Orthorhombic KVBrCl5 from first principles

KVBrCl5 was built from KVCl6 (F-43m; itself a constructed crystal) by replacing 16.7% of the Cl by Br in an ordered pattern.

The geometry is from r2SCAN (our DFT code, 500 eV cutoff) under symmetry constraints. Values from the hybrid HSE06 (our DFT code), PBEsol (our DFT code) and the machine-learned potential PET-MAD-S 1.6 follow a separate relaxation.

Computing times, on virtual CPUs of a shared AMD EPYC server
Method | k-points | One run
r2SCAN (our DFT code) | 5×5×5 | 54 s on 1 CPU
r2SCAN (VASP) | 5×5×5 | not given
PBEsol (our DFT code) | 5×5×5 | 30 s on 1 CPU
SCAN (GPAW) | 5×5×5 | not given
HSE06 (our DFT code) | 5×5×5 | 49 s on 4 CPUs
r2SCANh (VASP) | 3×3×3 | not given
PET-MAD-S 1.6 | n/a | under 1 s on 1 CPU
One run is the wall time to compute the 8-atom cell from scratch, at fixed geometry with those k-points, plus any analysis of its bands, orbitals and charges, which differs between methods. Semilocal runs correct the energies, forces and stresses of r2SCANh (VASP) for a coarse k-mesh, and a single run's time leaves them out.

The formation energy's elemental references include the Br2 molecule.

The crystal is orthorhombic (Imm2). Its primitive cell in extended XYZ format, in Å:
8
Lattice="-4.8233 -3.4106 -3.4106 0.0221 -6.9686 0.1162 -4.8454 -3.5268 3.558" pbc="T T T"
Br -7.235 -8.716 -1.516
Cl -7.234 -12.03 -1.392
Cl -7.235 -12.067 1.836
Cl -7.236 -8.839 1.798
Cl -4.979 -10.435 0.202
Cl -9.491 -10.434 0.204
K -4.823 -3.427 -3.394
V -7.235 -10.468 0.236

Band gap (eV): r2SCAN gives 0.57, HSE06 gives 1.52, PBEsol gives 0.28
Formation energy (eV/atom): r2SCAN gives −1.415, HSE06 gives −1.266, PBEsol gives −1.258, PET-MAD-S 1.6 gives −1.439
Volume per atom (Å³): r2SCAN gives 29.40, HSE06 gives 31.43, PBEsol gives 28.02, PET-MAD-S 1.6 gives 29.11
Bulk modulus (GPa): PET-MAD-S 1.6 gives 11
Harmonic-mean hole mass (m_e): r2SCAN gives 1.36

In r2SCAN the gap is nearly direct; the valence edge is mainly Br p and Cl p; the conduction edge is mainly V d. Local-orbital LDA in the program CP2K disagrees on the volume per atom, giving 25.28 Å³.

At 0 K, PBEsol finds a vibration that is very soft or unstable.